Relaxed structures: Im-3m Ta(111) on P63/mmc Nb2AlC(0001)

4 cells of Ta(111) on 9 of Nb2AlC(0001), with [01-1] along [11-20]; the film is strained by −0.3% and −0.3% in the plane and +0.4% along its normal. The learned potential PET-MAD placed the film on the substrate, for up to three pairs of terminations. DFT then relaxed up to 6 Å on each side of the interface, with the rest of the substrate held and the rest of the film rigid, and the same atoms of each slab alone.

The interface (Al18C18Nb36Ta52), relaxed in r2SCAN+rVV10:
124
Lattice="9.2898 0 0 -4.6449 8.0452 0 0 0 38.4" pbc="T T F"
Al 0.005 1.786 6.85
Al 3.101 1.786 6.85
Al 6.198 1.786 6.85
Al -1.544 4.467 6.85
Al 1.553 4.467 6.85
Al 4.649 4.467 6.85
Al -3.092 7.149 6.85
Al 0.005 7.149 6.85
Al 3.101 7.149 6.85
Nb 1.547 0.892 9.066
Nb 4.644 0.892 9.066
Nb 7.74 0.892 9.066
Nb -0.001 3.574 9.066
Nb 3.095 3.574 9.066
Nb 6.192 3.574 9.066
Nb -1.549 6.255 9.066
Nb 1.547 6.255 9.066
Nb 4.644 6.255 9.066
C -0.001 0 10.302
C 3.096 0 10.302
C 6.192 0 10.302
C -1.549 2.682 10.302
C 1.547 2.682 10.302
C 4.644 2.682 10.302
C -3.097 5.364 10.302
C -0.001 5.364 10.302
C 3.096 5.364 10.302
Nb 0 1.788 11.555
Nb 3.097 1.788 11.555
Nb 6.193 1.788 11.555
Nb -1.548 4.47 11.555
Nb 1.548 4.47 11.555
Nb 4.645 4.47 11.555
Nb -3.097 7.151 11.555
Nb 0 7.151 11.555
Nb 3.097 7.151 11.555
Al 1.548 0.894 13.785
Al 4.645 0.894 13.785
Al 7.742 0.894 13.785
Al 0 3.576 13.785
Al 3.097 3.576 13.785
Al 6.193 3.576 13.785
Al -1.548 6.257 13.785
Al 1.548 6.257 13.785
Al 4.645 6.257 13.785
Nb -0.001 1.755 16.023
Nb 3.091 1.791 16.018
Nb 6.185 1.755 16.026
Nb -1.548 4.47 15.972
Nb 1.577 4.487 16.026
Nb 4.613 4.489 16.035
Nb -3.129 7.17 16.034
Nb 0.025 7.174 16.027
Nb 3.093 7.153 16.11
C 7.742 2.633 17.233
C 1.548 2.682 17.235
C 4.647 2.681 17.241
C 0.043 5.388 17.237
C 6.153 5.387 17.248
C -1.547 8.043 17.241
C 3.099 5.369 17.378
C 1.554 8.042 17.373
C 4.642 8.04 17.375
Nb -0.026 3.59 18.374
Nb 6.239 3.588 18.378
Nb -1.537 6.211 18.381
Nb 1.579 0.91 18.542
Nb 4.628 0.904 18.544
Nb 3.1 3.541 18.544
Nb 7.753 0.923 18.64
Nb 1.529 6.233 18.647
Nb 4.685 6.234 18.66
Ta 0.863 3.097 20.744
Ta 5.324 3.111 20.753
Ta 3.081 7.176 20.763
Ta -1.565 7.267 20.751
Ta -1.546 4.486 21.132
Ta 0.708 0.433 21.334
Ta 5.451 0.446 21.348
Ta 3.092 4.56 21.335
Ta 3.092 1.808 22.106
Ta 7.732 1.838 22.206
Ta 0.742 5.82 22.211
Ta 5.448 5.812 22.213
Ta 0.765 3.151 23.341
Ta 5.406 3.164 23.361
Ta -1.571 7.171 23.361
Ta 3.084 7.176 23.378
Ta 0.76 0.476 24.224
Ta 5.398 0.475 24.202
Ta -1.547 4.486 24.191
Ta 3.078 4.493 24.227
Ta 3.067 1.821 25.148
Ta 7.721 1.821 25.154
Ta 0.75 5.836 25.156
Ta 5.412 5.831 25.164
Ta 0.734 3.167 26.117
Ta 5.379 3.167 26.117
Ta -1.588 7.19 26.117
Ta 3.057 7.19 26.117
Ta 0.734 0.487 27.073
Ta 5.379 0.487 27.073
Ta -1.588 4.51 27.073
Ta 3.057 4.51 27.073
Ta 3.057 1.829 28.038
Ta 7.702 1.829 28.038
Ta 0.734 5.852 28.038
Ta 5.379 5.852 28.038
Ta 0.734 3.172 28.94
Ta 5.379 3.172 28.94
Ta -1.589 7.195 28.94
Ta 3.056 7.195 28.94
Ta 0.739 0.492 30.052
Ta 5.383 0.492 30.052
Ta -1.584 4.515 30.052
Ta 3.061 4.515 30.052
Ta 3.059 1.832 30.8
Ta 7.704 1.832 30.8
Ta 0.737 5.854 30.8
Ta 5.382 5.854 30.8
Ta 0.733 3.172 31.546
Ta 5.378 3.172 31.546
Ta -1.589 7.195 31.546
Ta 3.056 7.195 31.546

The strained slab of Im-3m Ta(111) alone (Ta52), relaxed in r2SCAN+rVV10:
52
Lattice="9.2898 0 0 -4.6449 8.0452 0 0 0 24" pbc="T T F"
Ta 0.841 3.106 6.598
Ta 5.486 3.106 6.598
Ta -1.482 7.129 6.598
Ta 3.163 7.129 6.598
Ta 0.837 0.427 7.322
Ta 5.482 0.427 7.322
Ta -1.485 4.449 7.322
Ta 3.159 4.449 7.322
Ta 3.161 1.767 8.097
Ta 7.806 1.767 8.097
Ta 0.838 5.789 8.097
Ta 5.483 5.789 8.097
Ta 0.822 3.117 9.204
Ta 5.467 3.117 9.204
Ta -1.5 7.139 9.204
Ta 3.145 7.139 9.204
Ta 0.82 0.437 10.098
Ta 5.465 0.437 10.098
Ta -1.503 4.459 10.098
Ta 3.142 4.459 10.098
Ta 3.127 1.786 11.032
Ta 7.772 1.786 11.032
Ta 0.805 5.809 11.032
Ta 5.45 5.809 11.032
Ta 0.78 3.141 11.995
Ta 5.425 3.141 11.995
Ta -1.543 7.164 11.995
Ta 3.102 7.164 11.995
Ta 0.779 0.461 12.951
Ta 5.424 0.461 12.951
Ta -1.543 4.483 12.951
Ta 3.102 4.483 12.951
Ta 3.102 1.803 13.916
Ta 7.747 1.803 13.916
Ta 0.78 5.825 13.916
Ta 5.425 5.825 13.916
Ta 0.779 3.146 14.819
Ta 5.424 3.146 14.819
Ta -1.543 7.168 14.819
Ta 3.102 7.168 14.819
Ta 0.784 0.466 15.93
Ta 5.429 0.466 15.93
Ta -1.538 4.488 15.93
Ta 3.106 4.488 15.93
Ta 3.105 1.805 16.679
Ta 7.75 1.805 16.679
Ta 0.782 5.828 16.679
Ta 5.427 5.828 16.679
Ta 0.779 3.146 17.424
Ta 5.424 3.146 17.424
Ta -1.544 7.169 17.424
Ta 3.101 7.169 17.424

The interface (Al18C18Nb36Ta52), relaxed in r2SCAN+rVV10:
124
Lattice="9.2898 0 0 -4.6449 8.0452 0 0 0 38.4" pbc="T T F"
Nb 0.003 1.786 7.095
Nb 3.099 1.786 7.095
Nb 6.196 1.786 7.095
Nb -1.546 4.468 7.095
Nb 1.551 4.468 7.095
Nb 4.647 4.468 7.095
Nb -3.094 7.15 7.095
Nb 0.003 7.15 7.095
Nb 3.099 7.15 7.095
C -1.546 2.679 8.266
C 1.551 2.679 8.266
C 4.648 2.679 8.266
C -3.094 5.361 8.266
C 0.003 5.361 8.266
C 3.099 5.361 8.266
C -4.642 8.043 8.266
C -1.545 8.043 8.266
C 1.551 8.043 8.266
Nb 1.553 0.893 9.517
Nb 4.649 0.893 9.517
Nb 7.746 0.893 9.517
Nb 0.004 3.575 9.517
Nb 3.101 3.575 9.517
Nb 6.198 3.575 9.517
Nb -1.544 6.256 9.517
Nb 1.553 6.256 9.517
Nb 4.649 6.256 9.517
Al 0 1.788 11.753
Al 3.097 1.788 11.753
Al 6.193 1.788 11.753
Al -1.548 4.47 11.753
Al 1.548 4.47 11.753
Al 4.645 4.47 11.753
Al -3.097 7.151 11.753
Al 0 7.151 11.753
Al 3.097 7.151 11.753
Nb 4.614 0.869 13.942
Nb 7.785 0.87 13.944
Nb 6.2 3.615 13.942
Nb 1.552 0.875 14.048
Nb 0.039 3.591 13.992
Nb 3.068 3.593 13.988
Nb 1.554 6.217 13.992
Nb -1.559 6.264 14.037
Nb 4.664 6.264 14.047
C -1.506 2.704 15.137
C 4.606 2.705 15.131
C 1.551 7.998 15.137
C 1.546 2.711 15.275
C 0.025 5.35 15.269
C -3.098 5.392 15.311
C 3.07 5.352 15.275
C -4.616 8.029 15.311
C -1.573 8.033 15.311
Nb 6.186 1.793 16.185
Nb -0.03 1.805 16.449
Nb 3.115 1.807 16.44
Nb -1.554 4.444 16.443
Nb 4.639 4.445 16.44
Nb 0.019 7.17 16.443
Nb 3.067 7.17 16.449
Nb 1.538 4.476 16.743
Nb -3.098 7.153 16.72
Al 4.907 1.05 18.389
Al 7.468 1.053 18.399
Al 6.19 3.273 18.389
Al 1.558 1.869 18.646
Al -0.718 5.778 18.633
Al 3.808 5.763 18.646
Al -0.663 3.194 19.364
Al 3.769 3.188 19.396
Al 1.548 7.023 19.363
Ta 3.23 0.068 20.094
Ta 9.182 0.064 20.056
Ta 6.202 5.215 20.095
Ta 1.552 4.468 20.265
Ta 6.188 1.792 20.872
Ta 1.544 1.899 21.324
Ta -0.675 5.755 21.309
Ta 3.773 5.761 21.324
Ta -0.816 3.115 22.142
Ta 3.914 3.106 22.146
Ta 1.54 7.196 22.142
Ta -3.09 7.149 22.153
Ta 8.514 0.45 23.006
Ta 3.879 0.457 23.027
Ta 6.19 4.46 23.027
Ta 1.555 4.467 23.095
Ta 6.203 1.783 23.932
Ta 1.546 1.766 24.097
Ta -0.795 5.824 24.092
Ta 3.89 5.825 24.097
Ta -0.794 3.124 25.011
Ta 3.884 3.123 24.995
Ta -3.102 7.155 25.041
Ta 1.544 7.173 25.011
Ta 3.85 0.461 25.933
Ta 8.495 0.461 25.933
Ta 1.527 4.483 25.933
Ta 6.172 4.483 25.933
Ta 1.527 1.803 26.889
Ta 6.172 1.803 26.889
Ta -0.795 5.825 26.889
Ta 3.85 5.825 26.889
Ta -0.795 3.144 27.854
Ta 3.85 3.144 27.854
Ta -3.117 7.167 27.854
Ta 1.528 7.167 27.854
Ta 3.849 0.465 28.756
Ta 8.494 0.465 28.756
Ta 1.527 4.488 28.756
Ta 6.172 4.488 28.756
Ta 1.532 1.808 29.868
Ta 6.177 1.808 29.868
Ta -0.791 5.83 29.868
Ta 3.854 5.83 29.868
Ta -0.792 3.147 30.616
Ta 3.853 3.147 30.616
Ta -3.115 7.17 30.616
Ta 1.53 7.17 30.616
Ta 3.849 0.465 31.362
Ta 8.494 0.465 31.362
Ta 1.526 4.488 31.362
Ta 6.171 4.488 31.362
